Relaxed structures from a DFT study of the aqueous equilibrium [Mg(H2O)6]²⁺ + C6H4O2²⁻ ⇌ [Mg(C6H4O2)(H2O)4] + 2 H2O; ligand, in any protonation state: catecholate

They can include metastable forms and fragments. Learned potentials proposed many of the starting structures.

A dissolved species (6 C, 12 H, 1 Mg and 6 O atoms, singlet), relaxed in B3LYP-D4 in a continuum of water:
25
pbc="F F F"
Mg 1.09 0.635 0.654
O 0.781 -1.134 -0.249
C -0.483 -1.223 -0.674
C -0.994 -2.341 -1.352
C -2.333 -2.391 -1.781
C -3.182 -1.311 -1.532
C -2.693 -0.179 -0.854
C -1.36 -0.105 -0.416
O -0.855 0.948 0.23
H -0.321 -3.184 -1.544
H -2.702 -3.276 -2.308
H -4.225 -1.338 -1.861
H -3.352 0.673 -0.655
O 1.865 1.534 -1.145
O 0.767 -0.178 2.619
O 3.128 0.278 1.085
O 1.223 2.525 1.585
H 0.316 0.394 3.26
H 0.533 3.173 1.372
H 3.416 0.185 2.007
H 1.611 2.454 -1.32
H 0.261 -1.007 2.621
H 3.818 0.798 0.645
H 2.058 3.019 1.567
H 1.633 1.051 -1.955

A dissolved species (6 C, 14 H, 1 Mg and 7 O atoms, singlet), relaxed in B3LYP-D4 in a continuum of water:
28
pbc="F F F"
Mg -1.581 0.54 0.089
O 1.076 0.544 -1.709
C 1.836 -0.157 -0.847
C 3.159 -0.503 -1.175
C 3.981 -1.236 -0.305
C 3.475 -1.64 0.933
C 2.158 -1.307 1.284
C 1.308 -0.571 0.431
O 0.069 -0.272 0.803
H 3.54 -0.179 -2.149
H 5.005 -1.484 -0.598
H 4.095 -2.212 1.629
H 1.753 -1.62 2.252
O -1.327 -0.304 -1.839
O -2.056 1.595 1.87
O -2.729 -1.095 0.772
O -3.38 1.371 -0.665
O -0.485 2.213 -0.572
H -0.329 -0.079 -1.912
H -1.394 -1.268 -1.891
H -2.283 1.065 2.651
H -1.39 2.229 2.179
H -3.64 -0.97 1.081
H -2.313 -1.691 1.414
H -4.076 1.645 -0.047
H -3.836 0.912 -1.387
H 0.241 1.672 -1.058
H -0.879 2.801 -1.233

A dissolved species (6 C, 10 H, 1 Mg and 5 O atoms, singlet), relaxed in B3LYP-D4 in a continuum of water:
22
pbc="F F F"
Mg 0.413 -1.505 0.04
O -0.633 -0.271 1.178
C -0.695 0.945 0.619
C -1.361 2.034 1.202
C -1.392 3.291 0.569
C -0.753 3.467 -0.659
C -0.079 2.389 -1.261
C -0.035 1.127 -0.649
O 0.593 0.068 -1.173
H -1.859 1.886 2.166
H -1.918 4.124 1.045
H -0.772 4.441 -1.158
H 0.425 2.519 -2.224
O -0.316 -2.741 -1.425
O 0.075 -3.066 1.383
O 2.438 -1.786 0.235
H -0.384 -3.707 -1.365
H 0.609 -3.876 1.373
H 3.063 -1.352 -0.366
H -0.049 -2.845 2.32
H 2.858 -2.614 0.518
H -0.229 -2.528 -2.367

A dissolved species (6 C, 14 H, 1 Mg and 7 O atoms, singlet), relaxed in B3LYP-D4 in a continuum of water:
28
pbc="F F F"
Mg -1.621 0.526 0.032
O 0.993 0.262 -1.805
C 1.752 -0.364 -0.887
C 3.076 -0.732 -1.183
C 3.902 -1.385 -0.254
C 3.397 -1.683 1.013
C 2.079 -1.327 1.335
C 1.226 -0.671 0.422
O -0.017 -0.353 0.768
H 3.457 -0.491 -2.181
H 4.926 -1.654 -0.526
H 4.02 -2.191 1.756
H 1.676 -1.557 2.327
O -1.463 -0.412 -1.854
O -1.93 1.659 1.803
O -2.816 -1.04 0.806
O -3.451 1.362 -0.633
O -0.512 2.095 -0.869
H -0.448 -0.285 -1.944
H -1.62 -1.368 -1.855
H -1.268 1.513 2.497
H -2.017 2.623 1.734
H -3.716 -0.857 1.117
H -2.409 -1.59 1.494
H -3.468 1.72 -1.534
H -3.896 2.027 -0.084
H -0.07 2.688 -0.244
H 0.219 1.486 -1.253

A dissolved species (6 C, 12 H, 1 Mg and 6 O atoms, singlet), relaxed in B3LYP-D4 in a continuum of water:
25
pbc="F F F"
Mg -1.254 0.537 0.879
O 0.65 -0.467 1.112
C 1.316 -0.632 -0.09
C 2.568 -1.218 -0.202
C 3.159 -1.341 -1.47
C 2.474 -0.872 -2.595
C 1.21 -0.28 -2.47
C 0.591 -0.141 -1.21
O -0.596 0.408 -1.018
H 3.078 -1.575 0.698
H 4.146 -1.801 -1.569
H 2.926 -0.964 -3.587
H 0.678 0.087 -3.352
O -0.207 2.433 1.325
O -2.94 1.621 0.214
O -2.228 -1.349 0.733
O -1.653 0.781 2.8
H -0.545 2.284 2.236
H -3.716 1.669 0.794
H -3.025 -1.506 1.263
H -1.471 0.07 3.427
H -2.436 -1.685 -0.153
H -0.607 3.265 1.029
H -3.289 1.431 -0.671
H 1.172 -0.757 1.875

A dissolved species (6 C, 12 H, 1 Mg and 6 O atoms, singlet), relaxed in B3LYP-D4 in a continuum of water:
25
pbc="F F F"
Mg -1.219 0.566 1.01
O 0.705 -0.448 1.181
C 1.335 -0.616 -0.038
C 2.559 -1.251 -0.191
C 3.117 -1.372 -1.475
C 2.428 -0.85 -2.574
C 1.192 -0.211 -2.408
C 0.606 -0.073 -1.132
O -0.554 0.517 -0.903
H 3.072 -1.649 0.69
H 4.08 -1.871 -1.605
H 2.854 -0.94 -3.577
H 0.656 0.196 -3.27
O -0.212 2.443 1.29
O -2.967 1.579 0.33
O -2.134 -1.36 0.698
O -1.652 0.582 2.922
H -0.521 3.017 2.008
H -3.741 1.558 0.913
H -2.948 -1.574 1.181
H -2.112 -0.183 3.288
H -2.314 -1.602 -0.225
H -0.127 3.022 0.517
H -3.304 1.353 -0.552
H 1.203 -0.831 1.919

A dissolved species (6 C, 12 H, 1 Mg and 6 O atoms, singlet), relaxed in B3LYP-D4 in a continuum of water:
25
pbc="F F F"
Mg -1.272 0.5 0.859
O 0.624 -0.506 1.097
C 1.304 -0.645 -0.102
C 2.567 -1.208 -0.209
C 3.171 -1.305 -1.474
C 2.486 -0.835 -2.599
C 1.21 -0.267 -2.478
C 0.58 -0.154 -1.222
O -0.618 0.373 -1.032
H 3.075 -1.566 0.691
H 4.166 -1.745 -1.57
H 2.949 -0.907 -3.588
H 0.679 0.102 -3.36
O -0.176 2.414 1.343
O -2.94 1.612 0.218
O -2.272 -1.364 0.766
O -1.636 0.82 2.783
H -0.592 2.163 2.209
H -3.73 1.628 0.781
H -3.071 -1.492 1.302
H -1.3 0.195 3.438
H -2.486 -1.725 -0.109
H -0.593 3.249 1.08
H -3.267 1.461 -0.683
H 1.143 -0.8 1.86

A dissolved species with 12 outer waters (6 C, 36 H, 1 Mg and 18 O atoms, singlet), relaxed in B3LYP-D4 in a continuum of water:
61
pbc="F F F"
Mg 1.108 0.068 -0.383
O 0.071 -1.404 -1.365
C -1.241 -1.114 -1.447
C -2.189 -2.001 -1.974
C -3.55 -1.658 -2.018
C -3.972 -0.415 -1.538
C -3.032 0.489 -1.013
C -1.67 0.162 -0.962
O -0.74 0.969 -0.432
H -1.849 -2.972 -2.345
H -4.275 -2.366 -2.429
H -5.03 -0.141 -1.567
H -3.351 1.462 -0.628
O 1.874 0.859 -2.226
O 0.698 -0.654 1.598
O 2.886 -1.035 -0.265
O 1.884 1.813 0.54
H 0.093 -0.024 2.043
H 1.316 2.589 0.306
H 3.158 -1.324 0.631
H 1.559 1.756 -2.516
H 0.218 -1.526 1.633
H 3.658 -0.576 -0.668
H 2.788 2.063 0.299
H 1.675 0.229 -2.96
O -1.731 5.137 1.054
H -1.24 5.683 1.685
H -2.23 4.485 1.611
O 0.988 3.338 -2.879
H 1.715 3.966 -3.007
H 0.595 3.565 -1.998
O -1.464 1.062 2.148
H -1.22 1.149 1.185
H -2.007 0.24 2.166
O -3.091 3.218 2.445
H -3.196 3.399 3.391
H -2.512 2.413 2.395
O -0.515 -3.064 1.791
H 0.098 -3.412 2.481
H -0.2 -3.465 0.941
O 4.559 0.652 -1.65
H 5.066 0.289 -2.391
H 3.665 0.851 -2.018
O 1.511 -3.852 3.517
H 1.361 -3.718 4.465
H 2.128 -3.131 3.251
O 0.457 -3.89 -0.625
H 0.355 -2.948 -0.966
H 1.412 -4.02 -0.526
O -0.054 3.495 -0.394
H -0.524 2.615 -0.437
H -0.636 4.109 0.115
O -2.789 -1.404 1.865
H -2.028 -2.026 1.836
H -3.006 -1.235 0.933
O 3.011 -1.729 2.479
H 3.587 -1.215 3.065
H 2.195 -1.185 2.356
O 1.113 -1.262 -3.798
H 1.83 -1.905 -3.898
H 0.708 -1.455 -2.903
